Relaxed surfaces of Hf2GaC (P63/mmc)

Miller indices refer to the conventional cell with roughly a = 3.3 Å, c = 13.9 Å. A slab's termination, or an adsorbate's site, needn't be the most stable one. Unless it was free, the lattice is the bulk crystal's, which may come from another functional.

A (10-10) slab (8 C, 8 Ga and 16 Hf atoms), relaxed in PBEsol:
32
Lattice="3.253 0 0 0 13.892 0 0 0 27.2077" pbc="T T F"
Ga 1.626 3.473 8.011
Hf 0 1.205 8.553
Hf 0 5.741 8.553
C 1.626 7.004 9.347
C 1.626 13.834 9.347
Ga 0 3.473 10.333
Hf 0 8.192 10.357
Hf 0 12.646 10.357
Hf 1.626 1.268 11.263
Hf 1.626 5.678 11.263
Ga 1.626 10.419 11.326
C 0 0.004 12.191
C 0 6.942 12.191
Hf 1.626 8.172 13.134
Hf 1.626 12.666 13.134
Ga 1.626 3.473 13.206
Ga 0 10.419 14.002
Hf 0 1.226 14.074
Hf 0 5.72 14.074
C 1.626 6.95 15.017
C 1.626 13.888 15.017
Ga 0 3.473 15.881
Hf 0 8.214 15.945
Hf 0 12.624 15.945
Hf 1.626 1.246 16.851
Hf 1.626 5.7 16.851
Ga 1.626 10.419 16.875
C 0 0.058 17.86
C 0 6.888 17.86
Hf 1.626 8.151 18.654
Hf 1.626 12.687 18.654
Ga 0 10.419 19.197

A (0001) slab (2 C, 2 Ga and 4 Hf atoms), relaxed in PBEsol with the first 3 atoms held:
8
Lattice="3.253 0 0 -1.6265 2.8172 0 0 0 26.6582" pbc="T T F"
Ga 1.626 0.939 12.212
Hf 0 1.878 14.446
C 0 0 15.685
Hf 1.626 0.939 7.494
C 0 0 8.736
Hf 0 1.878 9.978
Hf 1.626 0.939 16.948
Ga 0 1.878 19.125

A (10-13) slab (20 C, 20 Ga and 40 Hf atoms), relaxed in PBEsol:
80
Lattice="6.5059 0 0 1.6265 16.2608 0 0 0 27.0338" pbc="T T F"
C 6.509 5.675 7.653
Hf 3.255 3.85 8.526
Hf 6.506 3.787 8.528
Hf 6.505 14.817 8.647
Ga 1.847 9.292 8.695
Ga 4.641 9.289 8.698
C 1.616 13.326 8.662
C 4.889 13.325 8.668
Hf 3.254 14.824 8.66
Hf 1.596 6.431 8.783
Hf 4.915 6.43 8.782
Hf 3.252 11.811 8.923
Hf 6.506 11.766 8.914
Ga 3.256 0.899 9.02
Ga 6.505 0.836 9.109
C 1.628 4.463 9.865
C 4.879 4.466 9.866
Ga 6.507 7.955 10.749
Hf 1.634 2.429 10.87
Hf 4.873 2.433 10.868
Ga 3.256 7.904 10.863
Hf 1.622 13.434 10.981
Hf 4.883 13.435 10.98
C 3.253 11.901 11.15
C 6.506 11.873 11.132
Hf 6.507 5.035 11.344
Hf 3.254 5.058 11.318
Hf 1.635 10.347 11.296
Hf 4.871 10.348 11.296
Ga 3.259 15.827 11.329
Ga 6.498 15.831 11.318
C 3.254 3.016 12.317
C 6.506 3.011 12.322
Hf 3.252 0.964 13.287
Hf 6.507 0.964 13.284
Ga 1.62 6.434 13.328
Ga 4.886 6.438 13.321
Hf 3.252 11.969 13.389
Hf 6.506 11.966 13.372
C 1.626 10.404 13.517
C 4.879 10.404 13.517
Hf 6.507 8.839 13.645
Hf 4.88 3.583 13.747
Hf 3.253 8.842 13.661
Ga 1.633 14.374 13.706
Ga 4.873 14.371 13.713
Hf 1.626 3.584 13.75
C 1.626 1.536 14.712
C 4.879 1.531 14.716
Ga 3.261 4.977 15.716
Ga 6.5 4.981 15.705
Hf 1.618 10.461 15.737
Hf 4.888 10.46 15.737
Hf 3.252 15.773 15.69
Hf 6.505 15.75 15.715
C 3.253 8.935 15.902
C 6.506 8.907 15.884
Hf 1.631 7.374 16.053
Hf 4.876 7.373 16.054
Hf 3.259 2.115 16.166
Hf 6.499 2.118 16.164
Ga 6.503 12.904 16.171
Ga 3.252 12.853 16.285
C 3.253 0.081 17.168
C 6.504 0.084 17.169
Ga 1.628 3.712 17.925
Ga 4.876 3.649 18.014
Hf 3.253 9.042 18.12
Hf 6.507 8.997 18.111
Ga 1.406 11.516 18.339
Ga 5.118 11.519 18.336
Hf 1.657 14.377 18.251
Hf 4.844 14.378 18.252
Hf 3.254 5.991 18.387
Hf 6.505 5.984 18.374
C 1.637 7.482 18.372
C 4.87 7.483 18.366
Hf 4.877 0.698 18.507
Hf 1.627 0.761 18.506
C 3.25 15.133 19.381

A (10-12) slab (8 C, 8 Ga and 16 Hf atoms), relaxed in PBEsol:
32
Lattice="3.253 0 0 0 14.9911 0 0 0 25.5037" pbc="T T F"
Hf 0 4.213 7.639
Hf 1.626 14.297 8.536
Ga 0 1.583 8.59
C 1.626 5.173 8.663
C 0 12.834 8.805
Hf 1.626 11.358 9.291
Ga 0 8.879 9.476
Hf 0 6.058 10.006
Hf 1.626 3.403 10.147
Ga 1.626 0.738 11.028
Hf 0 13.331 11.082
C 0 4.291 11.436
C 1.626 11.821 11.451
Ga 1.626 7.882 11.713
Hf 0 10.328 11.879
Hf 1.626 5.136 12.707
Hf 0 2.444 12.796
Hf 1.626 12.243 13.625
Ga 0 14.688 13.791
C 1.626 3.289 14.068
C 0 10.75 14.053
Hf 1.626 9.24 14.422
Ga 0 6.842 14.476
Hf 0 4.176 15.357
Hf 1.626 1.522 15.497
Ga 1.626 13.692 16.028
Hf 0 11.212 16.213
C 1.626 9.736 16.698
C 0 2.407 16.841
Ga 1.626 5.996 16.914
Hf 0 8.273 16.967
Hf 1.626 3.366 17.865

A (30-32) slab (24 C, 24 Ga and 48 Hf atoms), relaxed in PBEsol with the first 44 atoms held:
96
Lattice="3.253 0 0 0 42.0551 0 0 0 28.6595" pbc="T T F"
Hf 0 28.51 11.854
Hf 1.626 35.519 11.854
Ga 1.626 9.696 12.153
Ga 0 16.705 12.153
Hf 0 32.937 12.452
Hf 1.626 39.946 12.452
C 0 6.129 12.618
C 1.626 27.156 12.618
Hf 1.626 14.366 12.784
Hf 0 21.375 12.784
Ga 1.626 2.561 13.084
Ga 0 37.607 13.084
Hf 1.626 18.793 13.383
Hf 0 25.802 13.383
C 0 13.012 13.549
C 1.626 34.039 13.549
Hf 0 0.222 13.715
Hf 1.626 7.231 13.715
Ga 1.626 23.463 14.014
Ga 0 30.472 14.014
Hf 0 4.649 14.313
Hf 1.626 11.658 14.313
C 0 19.895 14.479
C 1.626 40.923 14.479
Hf 1.626 28.132 14.645
Hf 0 35.142 14.645
Ga 0 9.319 14.945
Ga 1.626 16.328 14.945
Hf 1.626 32.56 15.244
Hf 0 39.569 15.244
C 1.626 5.751 15.41
C 0 26.779 15.41
Hf 0 13.988 15.576
Hf 1.626 20.997 15.576
Ga 0 2.184 15.875
Ga 1.626 37.23 15.875
Hf 0 18.416 16.175
Hf 1.626 25.425 16.175
C 1.626 12.634 16.341
C 0 33.662 16.341
Hf 0 6.853 16.507
Hf 1.626 41.899 16.507
Ga 0 23.085 16.806
Ga 1.626 30.095 16.806
Ga 1.626 3.244 8.01
Hf 0 0.93 8.238
Hf 0 5.416 8.847
Ga 0 31.127 8.916
C 1.626 41.623 8.855
Hf 1.626 28.823 9.168
Hf 0 40.318 9.694
C 1.626 6.565 9.797
Ga 1.626 16.992 9.818
C 0 27.463 9.784
Hf 1.626 33.305 9.753
Hf 0 14.682 10.094
Ga 0 2.935 10.322
Ga 1.626 37.989 10.492
Hf 1.626 26.159 10.626
C 1.626 13.326 10.708
Hf 0 19.166 10.678
C 0 34.391 10.727
Hf 1.626 0.617 10.923
Hf 0 7.609 10.957
Ga 1.626 30.841 11.25
Ga 0 23.839 11.424
Hf 1.626 5.008 11.522
Hf 0 12.016 11.556
C 1.626 20.245 11.657
C 0 41.309 11.689
Hf 1.626 4.263 17.071
Hf 0 11.263 17.102
C 1.626 19.506 17.25
C 0 40.571 17.339
Hf 0 27.745 17.414
Hf 1.626 34.795 17.415
Ga 1.626 8.939 17.701
Ga 0 15.969 17.693
Hf 1.626 39.204 17.935
Hf 0 32.21 18.014
C 0 5.306 18.234
Hf 1.626 13.624 18.331
Hf 0 20.644 18.336
C 1.626 26.426 18.265
Ga 0 36.947 18.493
Hf 1.626 18.062 18.937
Hf 0 25.063 18.865
Hf 1.626 6.456 19.182
C 0 12.314 19.176
C 1.626 33.271 19.207
Ga 1.626 22.8 19.409
Hf 1.626 10.95 19.784
Ga 0 8.633 20.015
Hf 0 34.465 19.979
C 0 19.121 20.129
Hf 1.626 20.318 20.898

A (20-21) slab (16 C, 16 Ga and 32 Hf atoms), relaxed in PBEsol with the first 28 atoms held:
64
Lattice="3.253 0 0 1.6265 27.9265 0 0 0 28.0879" pbc="T T F"
Hf 1.626 19.025 11.704
Ga 1.626 2.792 11.946
C 3.253 13.253 12.063
Ga 1.626 23.713 12.18
Hf 1.626 7.48 12.421
Hf 3.253 0.475 12.655
C 3.253 20.163 12.763
Hf 1.626 11.925 12.872
Hf 3.253 4.92 13.106
Ga 1.626 16.613 13.347
C 3.253 27.074 13.464
Ga 3.253 9.608 13.581
Hf 1.626 21.301 13.823
Hf 3.253 14.296 14.056
C 1.626 6.058 14.165
Hf 1.626 25.746 14.273
Hf 3.253 18.741 14.507
Ga 3.253 2.508 14.749
C 1.626 12.969 14.866
Ga 3.253 23.429 14.982
Hf 3.253 7.196 15.224
Hf 1.626 0.191 15.458
C 1.626 19.879 15.566
Hf 3.253 11.641 15.675
Hf 1.626 4.636 15.908
Ga 3.253 16.329 16.15
C 1.626 26.79 16.267
Ga 1.626 9.324 16.384
Hf 3.253 5.42 7.764
Ga 1.626 17.13 8.258
C 1.626 6.642 8.492
Hf 3.253 14.822 8.566
Hf 3.253 19.333 9.018
C 1.626 13.479 9.218
Ga 3.253 2.989 9.335
Hf 3.253 7.74 9.649
C 1.626 20.515 9.926
Hf 1.626 0.745 9.955
Hf 3.253 12.197 10.106
Hf 1.626 5.181 10.335
Ga 3.253 16.901 10.58
C 1.626 27.33 10.602
Ga 1.626 9.875 10.822
Hf 3.253 21.595 11.054
Hf 1.626 14.598 11.256
C 3.253 6.354 11.382
Hf 3.253 26.036 11.494
Hf 3.253 21.036 16.624
Hf 1.626 14.031 16.824
C 3.253 5.801 16.997
Hf 3.253 25.448 17.077
Hf 1.626 18.456 17.276
Ga 1.626 2.214 17.351
C 3.253 12.749 17.716
Ga 1.626 23.15 17.752
Hf 1.626 6.914 17.94
Hf 1.626 27.842 18.229
Hf 1.626 11.414 18.374
C 3.253 19.537 18.4
Ga 3.253 9.115 18.727
C 3.253 26.564 19.11
Hf 1.626 20.718 19.311
Hf 1.626 25.222 19.77
Ga 3.253 22.918 20.073

A (10-13) slab (10 C, 10 Ga and 20 Hf atoms), relaxed in PBEsol with the first 16 atoms held:
40
Lattice="3.253 0 0 1.6265 16.2608 0 0 0 26.0733" pbc="T T F"
Hf 1.626 2.435 10.867
Ga 3.253 7.925 10.91
Hf 1.626 13.415 10.952
C 3.253 11.868 11.11
Hf 1.626 10.322 11.268
Ga 3.253 15.811 11.311
Hf 3.253 5.041 11.353
C 3.253 3.006 12.314
Hf 3.253 0.971 13.274
Ga 1.626 6.461 13.316
Hf 3.253 11.951 13.359
C 1.626 10.404 13.517
Hf 3.253 8.857 13.675
Ga 1.626 14.347 13.717
Hf 1.626 3.576 13.76
C 1.626 1.542 14.72
C 3.253 5.659 7.695
Hf 3.253 3.795 8.518
C 1.626 13.311 8.644
Hf 3.253 14.799 8.625
Hf 1.626 6.439 8.724
Ga 1.626 9.304 8.683
Hf 3.253 11.766 8.893
Ga 3.253 0.825 9.103
C 1.626 4.453 9.884
Ga 3.253 4.981 15.714
Hf 1.626 10.475 15.749
Hf 3.253 15.76 15.717
C 3.253 8.933 15.913
Hf 1.626 7.383 16.056
Hf 3.253 2.107 16.173
Ga 3.253 12.89 16.209
C 3.253 0.092 17.142
Ga 1.626 3.626 18.04
Hf 3.253 9.02 18.129
Hf 1.626 14.402 18.156
Hf 3.253 5.972 18.378
C 1.626 7.474 18.367
Ga 1.626 11.564 18.362
Hf 1.626 0.701 18.53

A (10-11) slab (8 C, 8 Ga and 16 Hf atoms), relaxed in PBEsol with the first 13 atoms held:
32
Lattice="3.253 0 0 1.6265 14.1748 0 0 0 26.9804" pbc="T T F"
C 1.626 13.055 11.411
Hf 1.626 4.66 11.625
Hf 3.253 11.654 12.085
Ga 1.626 9.278 12.562
C 3.253 5.688 12.792
Ga 1.626 2.097 13.022
Hf 1.626 13.896 13.498
Hf 1.626 6.715 13.958
C 3.253 12.495 14.172
Hf 3.253 4.1 14.386
Hf 1.626 11.094 14.846
Ga 3.253 8.718 15.323
C 1.626 5.128 15.553
Ga 1.626 3.064 7.953
Hf 3.253 0.76 8.072
C 3.253 13.539 8.604
Hf 3.253 5.168 8.931
Hf 1.626 12.188 9.361
C 1.626 6.196 9.972
Ga 3.253 9.82 10.005
Ga 3.253 2.646 10.281
Hf 1.626 0.29 10.733
Hf 3.253 7.253 11.144
Ga 3.253 1.554 15.758
Hf 3.253 13.334 16.233
Hf 3.253 6.189 16.696
C 1.626 11.963 16.996
Hf 1.626 3.571 17.128
Hf 3.253 10.562 17.505
Ga 1.626 8.27 17.912
C 3.253 4.552 18.387
Hf 1.626 5.695 19.235

A (21-30) slab (20 C, 20 Ga and 40 Hf atoms), relaxed in PBEsol:
80
Lattice="8.6066 0 0 0 13.892 0 0 0 26.0028" pbc="T T F"
Hf 3.746 1.18 7.989
Hf 3.746 5.766 7.989
Ga 2.152 3.473 8.087
C 5.452 7.002 8.324
C 5.452 13.836 8.324
Hf 7.207 8.175 8.606
Hf 7.207 12.663 8.606
Hf 0.693 1.225 8.951
Hf 0.693 5.721 8.951
C 2.488 0.007 9.257
Ga 7.645 3.473 9.254
C 2.488 6.939 9.257
Ga 4.419 3.473 9.512
Hf 4.278 8.203 9.712
Ga 8.465 10.419 9.714
Hf 4.278 12.635 9.712
Ga 5.926 10.419 9.85
Hf 6.135 1.234 9.988
Hf 6.135 5.712 9.988
C 8.004 6.977 10.247
C 8.004 13.861 10.247
Hf 1.255 8.192 10.683
Hf 1.255 12.646 10.683
Ga 1.291 3.473 10.775
Hf 3.08 1.29 11.082
Hf 3.08 5.656 11.082
Ga 3.124 10.419 11.144
C 4.921 6.961 11.417
C 4.921 13.877 11.417
Hf 6.786 8.229 11.742
Hf 6.786 12.609 11.742
Ga 6.667 3.473 11.885
Hf 8.586 1.218 12.069
Hf 8.586 5.728 12.069
Ga 0.088 10.419 12.347
C 1.838 0.02 12.47
C 1.838 6.926 12.47
Hf 3.673 8.159 12.837
Hf 3.673 12.679 12.837
Ga 3.724 3.473 12.862
Ga 5.497 10.419 13.141
Hf 5.549 1.213 13.166
Hf 5.549 5.733 13.166
C 7.383 6.966 13.533
C 7.383 13.872 13.533
Ga 0.527 3.473 13.656
Hf 0.636 8.164 13.934
Hf 0.636 12.674 13.934
Ga 2.554 10.419 14.118
Hf 2.435 1.283 14.261
Hf 2.435 5.663 14.261
C 4.3 0.015 14.586
C 4.3 6.931 14.586
Ga 6.097 3.473 14.859
Hf 6.141 8.236 14.921
Hf 6.141 12.602 14.921
Ga 7.93 10.419 15.228
Hf 7.966 1.246 15.32
Hf 7.966 5.7 15.32
C 1.217 0.031 15.756
C 1.217 6.915 15.756
Hf 3.087 8.18 16.014
Hf 3.087 12.658 16.014
Ga 3.295 3.473 16.153
Hf 4.943 1.257 16.29
Ga 0.756 3.473 16.288
Hf 4.943 5.689 16.29
Ga 4.802 10.419 16.491
C 6.734 6.953 16.746
Ga 1.576 10.419 16.749
C 6.734 13.885 16.746
Hf 8.529 8.171 17.051
Hf 8.529 12.667 17.051
Hf 2.015 1.229 17.397
Hf 2.015 5.717 17.397
C 3.77 0.056 17.678
C 3.77 6.89 17.678
Ga 7.07 10.419 17.916
Hf 5.476 8.126 18.013
Hf 5.476 12.712 18.013

A (20-23) slab (16 C, 16 Ga and 32 Hf atoms), relaxed in PBEsol with the first 31 atoms held:
64
Lattice="3.253 0 0 1.6265 29.041 0 0 0 27.1522" pbc="T T F"
Ga 1.626 1.41 11.342
Hf 3.253 11.012 11.318
Hf 1.626 20.848 11.366
C 3.253 5.006 11.454
Hf 3.253 18.204 11.543
Ga 1.626 8.602 11.567
Hf 1.626 28.04 11.59
C 3.253 26.581 12.128
Hf 1.626 5.918 12.713
Ga 3.253 15.52 12.69
Hf 1.626 25.123 12.666
C 1.626 19.116 12.802
Hf 3.253 3.274 12.89
Hf 1.626 13.11 12.938
Ga 3.253 22.712 12.914
C 3.253 11.651 13.476
Ga 3.253 0.59 14.037
Hf 1.626 10.192 14.013
C 1.626 4.186 14.149
Hf 3.253 20.028 14.061
Hf 1.626 17.384 14.238
Ga 3.253 7.782 14.262
Hf 3.253 27.22 14.285
C 1.626 25.762 14.823
Hf 3.253 5.098 15.409
Ga 1.626 14.7 15.385
Hf 3.253 24.303 15.361
C 3.253 18.296 15.497
Hf 1.626 2.454 15.586
Hf 3.253 12.29 15.633
Ga 1.626 21.892 15.609
Hf 3.253 4.795 7.734
C 1.626 5.851 8.688
Ga 3.253 2.106 8.809
Hf 3.253 28.829 8.993
Hf 1.626 18.909 9.058
C 1.626 27.384 9.373
Hf 3.253 6.708 10.034
C 3.253 19.915 10.022
Hf 3.253 25.949 9.995
Ga 1.626 16.229 10.133
Hf 1.626 4.06 10.213
Hf 3.253 13.904 10.337
Ga 1.626 23.508 10.401
C 1.626 12.458 10.709
C 1.626 10.829 16.169
Ga 3.253 28.836 16.542
Hf 3.253 9.361 16.709
Hf 1.626 19.285 16.72
C 3.253 3.388 16.879
Ga 1.626 6.969 16.935
Hf 3.253 16.641 17.024
Hf 1.626 26.406 16.953
C 3.253 24.975 17.574
Ga 3.253 13.944 17.866
Hf 1.626 4.302 18.015
Hf 1.626 23.535 17.966
Ga 3.253 21.241 18.124
Hf 1.626 11.499 18.289
C 1.626 17.617 18.312
C 3.253 10.08 18.918
Ga 3.253 6.321 19.191
Hf 1.626 8.638 19.311
Hf 3.253 18.65 19.257

A (10-11) slab (16 C, 16 Ga and 32 Hf atoms), relaxed in PBEsol:
64
Lattice="6.5059 0 0 1.6265 14.1748 0 0 0 26.0438" pbc="T T F"
C 6.509 7.044 7.821
Hf 3.252 0.775 8.343
Hf 6.507 0.776 8.332
Ga 1.649 3.049 8.51
Ga 4.858 3.047 8.519
Hf 4.879 7.923 8.748
Hf 1.625 7.928 8.753
C 3.25 13.544 8.823
C 6.51 13.542 8.823
Hf 6.507 5.31 9.029
Hf 3.252 5.321 9.067
Hf 1.63 12.181 9.589
Hf 4.877 12.181 9.586
Ga 3.267 9.867 10.138
C 4.881 6.292 10.249
Ga 6.492 9.826 10.153
C 1.625 6.294 10.25
Ga 3.249 2.629 10.665
Ga 6.51 2.633 10.663
Hf 1.628 0.291 10.971
Hf 4.878 0.289 10.967
Hf 3.253 7.287 11.449
Hf 6.506 7.259 11.476
C 1.627 13.047 11.637
C 4.88 13.046 11.635
Hf 1.639 4.658 11.825
Hf 4.867 4.658 11.825
Hf 3.253 11.663 12.33
Hf 6.506 11.667 12.332
Ga 1.622 9.297 12.737
Ga 4.886 9.298 12.738
C 3.253 5.696 13.017
C 6.506 5.679 13.027
Ga 1.631 2.078 13.307
Ga 4.873 2.078 13.306
Hf 1.626 13.887 13.714
Hf 4.879 13.883 13.712
Hf 1.614 6.717 14.218
Hf 4.892 6.717 14.219
C 3.253 12.503 14.406
C 6.506 12.504 14.408
Hf 3.253 4.116 14.568
Hf 6.506 4.088 14.595
Hf 1.625 11.084 15.073
Hf 4.88 11.086 15.076
Ga 3.249 8.742 15.381
Ga 6.51 8.746 15.379
C 1.628 5.082 15.794
C 4.878 5.083 15.795
Ga 3.267 1.549 15.891
Ga 6.492 1.509 15.906
Hf 3.25 13.369 16.454
Hf 6.508 13.369 16.458
Hf 3.252 6.065 17.015
Hf 6.507 6.054 16.976
C 1.63 12.006 17.221
C 4.876 12.008 17.221
Hf 1.628 3.447 17.291
Hf 4.879 3.453 17.296
Ga 1.604 8.326 17.534
Ga 4.901 8.328 17.525
Hf 3.252 10.6 17.712
Hf 6.507 10.6 17.701
C 3.25 4.331 18.223

A (10-17) slab (28 C, 28 Ga and 56 Hf atoms), relaxed in PBEsol:
112
Lattice="6.5059 0 0 1.6265 24.122 0 0 0 26.3569" pbc="T T F"
Hf 6.496 1.649 7.638
C 6.519 3.697 7.629
Hf 3.242 1.724 7.664
Hf 3.262 13.4 7.916
Hf 6.507 13.377 7.94
Ga 6.765 9.117 8.317
C 1.631 14.91 8.311
C 4.882 14.908 8.317
Hf 3.256 16.3 8.864
Hf 6.51 16.295 8.853
Hf 4.927 3.964 9.012
Ga 3.281 19.905 8.98
Ga 6.478 19.906 8.987
C 1.617 1.654 9.137
C 4.869 1.686 9.124
Hf 1.571 3.897 9.058
Ga 4.751 7.847 9.062
Hf 3.255 23.516 9.144
Hf 6.491 23.533 9.146
Hf 4.89 11.096 9.472
Hf 1.626 11.164 9.51
Ga 2.961 6.284 9.917
Ga 6.739 6.337 9.967
C 3.275 12.62 9.956
C 6.5 12.61 9.979
Ga 4.883 18.142 10.208
Ga 1.627 18.177 10.166
Hf 1.631 14.087 10.468
Hf 4.886 14.084 10.471
Hf 3.244 1.593 10.675
Hf 6.498 1.557 10.685
C 1.621 23.456 10.686
C 4.875 23.477 10.696
Hf 1.626 21.227 10.836
Hf 4.876 21.242 10.844
Hf 3.224 8.887 11.141
Hf 6.511 8.894 11.159
Ga 3.411 4.261 11.51
Ga 6.372 4.255 11.493
C 1.622 10.354 11.641
C 4.872 10.351 11.634
Ga 3.259 16.091 11.77
Ga 6.509 16.103 11.758
Hf 3.259 11.835 12.047
Hf 6.496 11.832 12.064
Hf 3.246 23.443 12.268
Hf 6.505 23.443 12.266
Hf 3.253 18.958 12.421
Hf 6.508 18.96 12.423
C 3.252 21.21 12.384
C 6.505 21.211 12.382
Hf 1.636 6.501 12.633
Hf 4.886 6.515 12.595
Ga 1.617 2.093 13.035
Ga 4.881 2.078 13.051
C 3.253 8 13.178
C 6.506 8 13.178
Ga 1.625 13.923 13.306
Ga 4.889 13.908 13.322
Hf 4.87 9.5 13.724
Hf 1.62 9.486 13.762
Hf 1.624 21.163 13.934
Hf 4.88 21.165 13.936
C 1.628 18.912 13.975
C 4.881 18.913 13.973
Hf 1.628 16.68 14.091
Hf 4.887 16.68 14.089
Hf 3.247 4.166 14.31
Hf 6.516 4.169 14.293
Ga 1.623 24.02 14.599
Ga 4.873 24.032 14.587
C 1.634 5.65 14.723
C 4.884 5.647 14.716
Ga 3.095 11.74 14.847
Ga 6.64 11.746 14.864
Hf 3.282 7.114 15.216
Hf 6.501 7.107 15.198
Hf 3.256 18.881 15.513
Hf 6.507 18.896 15.521
Hf 3.262 14.408 15.682
Hf 6.514 14.444 15.672
C 3.258 16.646 15.661
C 6.512 16.666 15.671
Hf 1.62 1.917 15.885
Hf 4.875 1.914 15.889
Ga 3.25 21.981 16.149
Ga 6.505 21.946 16.191
C 3.231 3.381 16.401
C 6.512 3.391 16.378
Ga 3.545 9.717 16.44
Ga 6.273 9.664 16.39
Hf 4.88 4.837 16.847
Hf 1.616 4.905 16.885
C 1.637 14.315 17.233
C 4.889 14.347 17.22
Hf 1.641 16.59 17.211
Hf 4.877 16.607 17.213
Ga 1.755 8.154 17.295
Hf 1.579 12.037 17.345
Hf 4.935 12.104 17.299
Ga 1.654 20.217 17.37
Ga 4.852 20.218 17.377
Hf 1.623 23.828 17.504
Hf 4.876 23.823 17.493
C 1.624 1.093 18.04
C 4.875 1.091 18.046
Ga 6.247 6.884 18.04
Hf 3.244 2.601 18.441
Hf 6.505 2.624 18.417
C 6.493 12.304 18.728
Hf 3.264 14.277 18.693
Hf 6.516 14.352 18.719
